Relaxed structures: P63/mmc NbSe2(0001) on Fm-3m Ir2P(111)

4 cells of NbSe2(0001) on 3 of Ir2P(111), with [2-1-10] along [1-21]; the film is strained by −2.3% and −2.3% in the plane and +1.4% along its normal. The learned potential PET-MAD placed the film on the substrate, for up to three pairs of terminations. DFT then relaxed up to 6 Å on each side of the interface, with the rest of the substrate held and the rest of the film rigid, and the same atoms of each slab alone.

The interface (24 Ir, 8 Nb, 12 P and 16 Se atoms), relaxed in r2SCAN+rVV10:
60
Lattice="0 6.774 0 -5.8665 -3.387 0 0 0 38.4" pbc="T T F"
Ir -5.863 -1.134 7.693
Ir -3.908 2.253 7.693
Ir -1.952 5.64 7.693
P -3.907 -0.003 8.352
P -5.863 3.384 8.352
P -1.952 3.384 8.352
Ir -5.863 1.127 9.253
Ir -1.952 1.127 9.253
Ir -3.907 4.514 9.253
Ir -3.91 -0.001 10.794
Ir -5.865 3.386 10.794
Ir -1.954 3.386 10.794
P -3.91 -2.257 11.613
P -1.955 1.13 11.613
P 0 4.517 11.613
Ir -1.956 -1.129 12.403
Ir -3.911 2.258 12.403
Ir 0 2.258 12.403
Ir -3.903 -2.253 14.008
Ir -5.859 1.134 14.009
Ir -1.947 1.109 14.018
P -5.86 -1.133 14.794
P -3.902 2.25 14.792
P -1.947 5.642 14.8
Ir -3.922 -0.005 15.631
Ir -5.837 3.387 15.631
Ir -1.951 3.383 15.579
Ir -3.85 2.253 17.204
Ir -0.048 2.27 17.206
Ir -1.947 5.633 17.185
P -3.902 -0.002 18.006
P -5.854 3.383 17.993
P -1.954 3.41 17.962
Ir -3.944 -2.244 18.743
Ir -5.825 1.148 18.767
Ir -1.937 1.06 18.873
Se -1.981 -0.538 20.952
Se -1.965 2.667 21.047
Se -4.8 -2.286 21.086
Se -4.939 1.096 21.081
Nb -3.82 -0.579 22.748
Nb -1.032 4.522 22.701
Nb -0.996 1.018 22.76
Nb -3.876 2.762 22.757
Se -4.867 -2.291 24.396
Se -4.906 1.082 24.396
Se -1.921 2.782 24.407
Se -1.936 -0.619 24.478
Se -5.844 -0.599 27.425
Se -2.911 1.094 27.425
Se -5.844 2.788 27.425
Se -2.911 4.481 27.425
Nb -3.889 -0.6 29.103
Nb -0.956 1.093 29.103
Nb -3.889 2.787 29.103
Nb -0.956 4.48 29.103
Se -5.846 -0.599 30.803
Se -2.913 1.095 30.803
Se -5.846 2.788 30.803
Se -2.913 4.482 30.803

The strained slab of P63/mmc NbSe2(0001) alone (8 Nb and 16 Se atoms), relaxed in r2SCAN+rVV10:
24
Lattice="0 6.774 0 -5.8665 -3.387 0 0 0 23.04" pbc="T T F"
Se -4.91 -2.295 6.669
Se -1.977 -0.602 6.671
Se -4.911 1.091 6.669
Se -1.976 2.785 6.672
Nb -3.933 -0.601 8.369
Nb -0.998 1.091 8.369
Nb -3.934 2.785 8.368
Nb -0.998 4.479 8.37
Se -4.912 -2.296 10.045
Se -1.979 -0.602 10.045
Se -4.912 1.09 10.046
Se -1.979 2.784 10.045
Se -2.946 1.104 12.994
Se -0.013 2.797 12.994
Se -2.946 4.491 12.994
Se -0.013 6.184 12.994
Nb -3.925 -0.591 14.671
Nb -0.991 1.103 14.671
Nb -3.925 2.796 14.671
Nb -0.991 4.49 14.671
Se -2.948 1.104 16.371
Se -0.015 2.798 16.371
Se -2.948 4.491 16.371
Se -0.015 6.185 16.371
